Relaxed structures from a DFT study of Ni on C's site in SiC (P63mc); 4H polytype, quasi-cubic (k) C site, neutral

They can include metastable forms, forms that only their symmetry keeps from distorting, and reference structures, such as a clean host or a free molecule. Many lattices were held, and may come from another functional.

A supercell with the defect (35 C, 1 Ni and 36 Si atoms), relaxed in r2SCAN:
72
Lattice="9.228 0 0 4.614 7.9917 0 0 0 10.0714" pbc="T T T"
Si 4.615 2.644 0.01
Si 7.711 2.635 0.009
Si 10.748 2.635 0.006
Ni 9.225 0.262 1.709
C 3.077 0.018 1.874
C 6.152 0.021 1.875
C 4.611 2.66 1.896
C 7.673 2.705 1.903
C 10.773 2.694 1.902
C 3.086 5.332 1.876
C 6.143 5.325 1.873
C 9.228 5.346 1.881
Si 3.067 1.787 2.53
Si 6.157 1.791 2.531
Si 4.614 4.438 2.513
Si 7.681 4.47 2.512
Si 10.773 4.468 2.512
Si 6.176 7.083 2.514
Si 9.229 7.116 2.512
Si 12.277 7.091 2.533
Si 9.215 2.013 2.768
C 3.067 1.791 4.423
C 6.161 1.791 4.424
C 4.614 4.446 4.405
C 7.688 4.465 4.4
C 10.769 4.464 4.4
C 6.154 7.113 4.405
C 9.229 7.118 4.4
C 12.3 7.111 4.416
C 9.227 1.881 4.581
Si 3.077 0.009 5.026
Si 6.151 0.01 5.032
Si 9.228 0.035 5.005
Si 4.614 2.673 5.04
Si 6.153 5.337 5.02
Si 9.229 5.342 5.031
Si 12.302 5.335 5.024
Si 7.668 2.717 5.092
Si 10.788 2.716 5.09
C 4.615 2.664 6.929
C 6.17 5.309 6.891
C 9.23 5.326 6.92
C 12.289 5.309 6.893
C 4.617 7.979 6.903
C 7.698 7.985 6.906
C 10.763 7.987 6.912
C 1.553 2.68 6.95
C 7.678 2.678 6.953
Si 1.552 0.89 7.515
Si 7.684 0.889 7.522
Si 4.616 6.162 7.467
Si 7.689 6.211 7.541
Si 10.77 6.211 7.542
Si 4.616 0.885 7.552
Si 3.083 3.547 7.574
Si 6.147 3.547 7.573
Si 9.23 3.553 7.564
C 4.618 6.062 9.304
C 1.554 0.869 9.396
C 4.618 0.872 9.443
C 7.69 0.865 9.409
C 7.687 6.201 9.437
C 10.773 6.202 9.439
C 3.067 3.52 9.465
C 6.164 3.517 9.463
C 9.229 3.542 9.456
Si 4.63 7.815 9.777
Si 3.078 5.3 10.056
Si 6.155 5.295 10.054
Si 9.23 5.323 10.066
Si 7.688 7.979 10.057
Si 10.776 7.979 10.059

A supercell with the defect (127 C, 1 Ni and 128 Si atoms), relaxed in r2SCAN:
256
Lattice="12.304 0 0 6.152 10.6556 0 0 0 20.1428" pbc="T T T"
Si 10.787 2.644 0.019
Si 13.823 2.639 0.006
Si 4.609 2.651 0.003
Si 7.695 2.652 0.005
Si 3.071 5.311 0
Si 9.234 5.309 0.002
Si 12.305 5.322 0.005
Si 13.846 7.985 -0.001
Ni 12.3 0.252 1.717
C 3.078 0.014 1.874
C 6.151 0.008 1.886
C 9.225 0.022 1.886
C 4.602 2.664 1.893
C 7.684 2.669 1.895
C 10.73 2.734 1.913
C 13.835 2.687 1.907
C 6.146 5.326 1.885
C 9.216 5.347 1.888
C 12.3 5.344 1.896
C 15.381 5.338 1.888
C 4.62 7.994 1.883
C 7.693 7.962 1.872
C 10.762 7.998 1.887
C 13.846 8.002 1.889
Si 3.058 1.785 2.533
Si 6.146 1.786 2.522
Si 9.228 1.799 2.538
Si 4.611 4.443 2.52
Si 7.686 4.449 2.52
Si 10.744 4.488 2.531
Si 13.845 4.469 2.529
Si 6.151 7.101 2.517
Si 9.224 7.106 2.515
Si 12.305 7.12 2.521
Si 15.383 7.113 2.52
Si 7.718 9.724 2.495
Si 10.767 9.773 2.519
Si 13.839 9.777 2.524
Si 16.883 9.762 2.563
Si 12.253 2.016 2.769
C 3.061 1.796 4.428
C 6.148 1.79 4.416
C 9.233 1.798 4.433
C 4.612 4.453 4.415
C 7.687 4.455 4.416
C 10.754 4.476 4.428
C 13.846 4.471 4.425
C 6.148 7.116 4.413
C 9.22 7.125 4.412
C 12.303 7.125 4.415
C 15.383 7.124 4.415
C 7.682 9.782 4.402
C 10.76 9.785 4.411
C 13.84 9.786 4.416
C 16.906 9.779 4.442
C 12.295 1.887 4.588
Si 3.066 0.015 5.035
Si 6.147 0.014 5.038
Si 12.298 0.041 5.027
Si 4.609 2.677 5.042
Si 7.685 2.679 5.044
Si 6.148 5.34 5.039
Si 15.384 5.35 5.043
Si 9.215 5.354 5.045
Si 12.3 5.351 5.046
Si 7.68 8.008 5.039
Si 10.76 8.008 5.037
Si 13.842 8.008 5.039
Si 9.221 0.019 5.052
Si 10.737 2.723 5.111
Si 13.857 2.718 5.105
Si 16.918 8.004 5.051
C 3.07 0.012 6.924
C 6.148 0.012 6.925
C 9.223 0.015 6.935
C 12.301 0.016 6.927
C 4.611 2.676 6.93
C 7.684 2.677 6.932
C 6.148 5.339 6.927
C 9.219 5.344 6.933
C 12.301 5.342 6.932
C 15.381 5.342 6.932
C 7.684 8.005 6.926
C 10.762 8.004 6.924
C 13.841 8.004 6.926
C 16.917 8.002 6.934
C 10.744 2.692 6.975
C 13.855 2.69 6.971
Si 1.535 0.9 7.564
Si 4.609 0.898 7.556
Si 7.684 0.9 7.561
Si 10.761 0.901 7.566
Si 3.084 3.569 7.578
Si 6.147 3.562 7.559
Si 9.21 3.571 7.58
Si 12.3 3.569 7.576
Si 4.613 6.227 7.562
Si 7.682 6.229 7.559
Si 10.76 6.228 7.559
Si 13.841 6.227 7.559
Si 6.149 8.896 7.558
Si 9.223 8.891 7.554
Si 12.3 8.89 7.554
Si 15.377 8.891 7.559
C 4.61 0.893 9.449
C 9.224 8.884 9.447
C 12.301 8.885 9.447
C 1.535 0.893 9.454
C 7.685 0.894 9.452
C 10.762 0.893 9.456
C 3.079 3.56 9.463
C 6.148 3.556 9.452
C 9.217 3.56 9.465
C 12.3 3.559 9.463
C 4.612 6.22 9.452
C 7.685 6.221 9.451
C 10.761 6.22 9.451
C 13.84 6.22 9.452
C 6.149 8.885 9.45
C 15.376 8.884 9.45
Si 3.075 0.004 10.072
Si 6.149 0.005 10.072
Si 9.225 0.005 10.073
Si 12.302 0.005 10.073
Si 4.614 2.668 10.078
Si 7.684 2.669 10.08
Si 10.761 2.67 10.077
Si 13.842 2.67 10.076
Si 6.15 5.332 10.074
Si 9.223 5.335 10.077
Si 12.302 5.335 10.076
Si 15.38 5.334 10.077
Si 7.687 7.997 10.07
Si 10.764 7.997 10.07
Si 13.839 7.997 10.071
Si 16.916 7.997 10.071
C 0 0 11.957
C 3.078 0 11.957
C 6.153 0.001 11.958
C 9.227 0.001 11.959
C 1.539 2.664 11.961
C 4.616 2.663 11.962
C 7.689 2.663 11.964
C 10.765 2.664 11.962
C 3.076 5.328 11.959
C 6.152 5.326 11.959
C 9.228 5.327 11.96
C 12.304 5.33 11.96
C 4.613 7.991 11.956
C 7.692 7.99 11.956
C 10.768 7.992 11.955
C 13.841 7.993 11.956
Si 3.079 1.776 12.588
Si 6.153 1.775 12.593
Si 9.229 1.776 12.591
Si 12.305 1.776 12.586
Si 4.615 4.439 12.59
Si 7.692 4.439 12.591
Si 10.768 4.44 12.589
Si 13.843 4.441 12.588
Si 6.154 7.102 12.583
Si 9.234 7.102 12.583
Si 12.306 7.104 12.589
Si 15.378 7.102 12.583
Si 7.693 9.767 12.582
Si 10.77 9.766 12.585
Si 13.843 9.767 12.588
Si 16.918 9.767 12.583
C 3.081 1.772 14.479
C 6.156 1.772 14.486
C 9.232 1.771 14.483
C 12.308 1.77 14.477
C 4.617 4.435 14.483
C 7.695 4.435 14.484
C 10.772 4.434 14.481
C 13.845 4.437 14.477
C 6.156 7.097 14.472
C 9.242 7.093 14.47
C 12.309 7.099 14.481
C 15.376 7.094 14.471
C 7.698 9.76 14.471
C 10.775 9.761 14.476
C 13.846 9.762 14.48
C 16.921 9.761 14.473
Si 1.54 2.662 15.094
Si 4.616 2.658 15.107
Si 7.694 2.658 15.109
Si 10.771 2.658 15.101
Si 3.076 5.32 15.103
Si 6.155 5.321 15.103
Si 9.235 5.319 15.104
Si 12.308 5.322 15.106
Si 4.607 7.978 15.08
Si 7.705 7.977 15.079
Si 10.772 7.984 15.102
Si 13.845 7.985 15.103
Si 6.157 10.646 15.087
Si 9.237 10.646 15.091
Si 12.309 10.649 15.105
Si 15.384 10.648 15.1
C 1.539 2.66 16.976
C 4.615 2.654 16.995
C 7.695 2.654 16.997
C 10.774 2.654 16.988
C 3.075 5.313 16.993
C 6.155 5.315 16.99
C 9.237 5.31 16.992
C 12.308 5.317 16.995
C 4.599 7.965 16.953
C 7.715 7.962 16.951
C 10.773 7.98 16.99
C 13.845 7.981 16.992
C 6.161 10.629 16.975
C 9.243 10.639 16.972
C 12.311 10.646 16.992
C 15.384 10.643 16.987
Si 6.157 8.808 17.533
Si 1.56 0.883 17.574
Si 4.62 0.877 17.62
Si 7.696 0.877 17.625
Si 10.77 0.877 17.6
Si 3.073 3.537 17.627
Si 6.154 3.539 17.627
Si 9.235 3.536 17.629
Si 12.307 3.54 17.623
Si 4.612 6.198 17.617
Si 7.698 6.194 17.614
Si 10.77 6.204 17.625
Si 13.843 6.205 17.626
Si 9.232 8.865 17.608
Si 12.308 8.869 17.623
Si 15.385 8.866 17.614
C 6.159 8.726 19.374
C 1.57 0.877 19.452
C 4.621 0.875 19.513
C 7.701 0.874 19.519
C 10.783 0.861 19.504
C 3.063 3.529 19.526
C 6.151 3.534 19.521
C 9.241 3.526 19.527
C 12.304 3.54 19.522
C 4.605 6.188 19.513
C 7.7 6.179 19.508
C 10.767 6.204 19.52
C 13.841 6.206 19.521
C 9.226 8.863 19.507
C 12.306 8.87 19.518
C 15.388 8.865 19.513
Si 6.209 10.478 19.852
Si 6.152 5.312 20.139
Si 4.617 7.964 20.126
Si 7.697 7.952 20.121
Si 10.767 7.984 20.14
Si 9.232 10.644 20.126
Si 12.311 10.649 20.14
Si 15.396 10.641 20.14

A supercell with the defect (35 C, 1 Ni and 36 Si atoms), relaxed in HSE06 with r2SCAN's correction to the forces for the k-mesh:
72
Lattice="9.2062 0 0 4.6031 7.9728 0 0 0 10.0483" pbc="T T T"
Si 4.599 2.638 0.017
Si 7.689 2.628 0.016
Si 10.716 2.628 0.013
Si 9.203 5.311 0
Ni 9.199 0.288 1.694
C 3.062 0.021 1.877
C 6.141 0.024 1.878
C 4.598 2.655 1.899
C 7.654 2.704 1.906
C 10.743 2.69 1.905
C 3.079 5.326 1.879
C 6.124 5.319 1.874
C 9.205 5.338 1.882
Si 3.058 1.788 2.531
Si 6.144 1.792 2.532
Si 4.603 4.432 2.513
Si 7.663 4.468 2.511
Si 10.749 4.465 2.511
Si 6.151 7.077 2.51
Si 9.208 7.107 2.512
Si 12.259 7.084 2.532
Si 9.193 2.022 2.779
C 3.064 1.797 4.419
C 6.151 1.797 4.421
C 4.608 4.445 4.4
C 7.675 4.465 4.395
C 10.748 4.464 4.394
C 6.141 7.108 4.398
C 9.212 7.112 4.395
C 12.277 7.106 4.411
C 9.209 1.887 4.585
Si 3.07 0.015 5.019
Si 6.138 0.017 5.025
Si 9.207 0.043 5.001
Si 4.604 2.674 5.035
Si 6.14 5.332 5.012
Si 9.208 5.337 5.024
Si 12.275 5.33 5.016
Si 7.649 2.72 5.089
Si 10.766 2.719 5.086
C 1.549 2.677 6.943
C 4.603 2.66 6.92
C 7.659 2.675 6.946
C 6.155 5.299 6.88
C 9.207 5.317 6.91
C 12.258 5.298 6.882
C 4.606 7.962 6.896
C 7.679 7.97 6.896
C 10.737 7.972 6.903
Si 1.545 0.889 7.505
Si 4.601 0.883 7.541
Si 7.663 0.888 7.513
Si 4.602 6.146 7.452
Si 7.667 6.197 7.529
Si 10.741 6.198 7.531
Si 3.072 3.54 7.565
Si 6.129 3.54 7.564
Si 9.204 3.545 7.554
C 4.599 6.036 9.285
C 1.541 0.863 9.381
C 4.599 0.866 9.428
C 7.668 0.858 9.397
C 6.142 3.504 9.449
C 9.2 3.532 9.44
C 7.661 6.184 9.421
C 10.74 6.185 9.423
C 3.051 3.508 9.452
Si 4.617 7.788 9.751
Si 3.065 5.287 10.04
Si 6.136 5.282 10.037
Si 7.664 7.961 10.04
Si 10.747 7.961 10.042

A supercell with the defect (35 C, 1 Ni and 36 Si atoms), relaxed in PBEsol with r2SCAN's correction to the forces for the k-mesh:
72
Lattice="9.2371 0 0 4.6185 7.9995 0 0 0 10.0796" pbc="T T T"
Si 4.613 2.647 0.017
Si 7.714 2.636 0.015
Si 10.752 2.636 0.013
Si 9.233 5.328 0
Ni 9.235 0.277 1.715
C 3.076 0.02 1.883
C 6.158 0.024 1.883
C 4.614 2.664 1.905
C 7.679 2.709 1.908
C 10.784 2.7 1.908
C 3.089 5.343 1.884
C 6.145 5.336 1.881
C 9.236 5.354 1.887
Si 3.07 1.794 2.539
Si 6.165 1.797 2.539
Si 4.619 4.446 2.521
Si 7.69 4.481 2.519
Si 10.784 4.48 2.519
Si 6.182 7.096 2.524
Si 9.24 7.128 2.521
Si 12.293 7.105 2.538
Si 9.227 2.035 2.78
C 3.075 1.803 4.433
C 6.172 1.803 4.434
C 4.624 4.461 4.414
C 7.702 4.48 4.407
C 10.784 4.479 4.407
C 6.164 7.131 4.414
C 9.244 7.135 4.409
C 12.318 7.13 4.424
C 9.241 1.894 4.596
Si 3.082 0.016 5.036
Si 6.159 0.018 5.041
Si 9.239 0.044 5.012
Si 6.161 5.349 5.029
Si 12.317 5.348 5.032
Si 9.24 5.354 5.041
Si 4.62 2.683 5.05
Si 7.675 2.73 5.104
Si 10.803 2.729 5.102
C 4.618 2.669 6.941
C 6.176 5.316 6.902
C 9.238 5.334 6.931
C 12.299 5.316 6.904
C 4.621 7.99 6.915
C 7.705 7.996 6.918
C 10.772 7.998 6.924
C 1.554 2.686 6.965
C 7.684 2.685 6.967
Si 1.55 0.892 7.526
Si 7.688 0.891 7.532
Si 4.617 6.169 7.475
Si 4.616 0.886 7.565
Si 3.083 3.552 7.589
Si 6.148 3.552 7.589
Si 9.235 3.557 7.576
Si 7.693 6.218 7.553
Si 10.777 6.218 7.554
C 4.613 6.06 9.317
C 1.546 0.867 9.412
C 7.688 0.863 9.422
C 4.613 0.869 9.457
C 3.06 3.52 9.481
C 6.161 3.517 9.48
C 9.23 3.543 9.47
C 7.686 6.205 9.451
C 10.775 6.205 9.452
Si 4.626 7.824 9.785
Si 3.074 5.306 10.072
Si 6.156 5.301 10.07
Si 7.688 7.987 10.072
Si 10.781 7.987 10.073
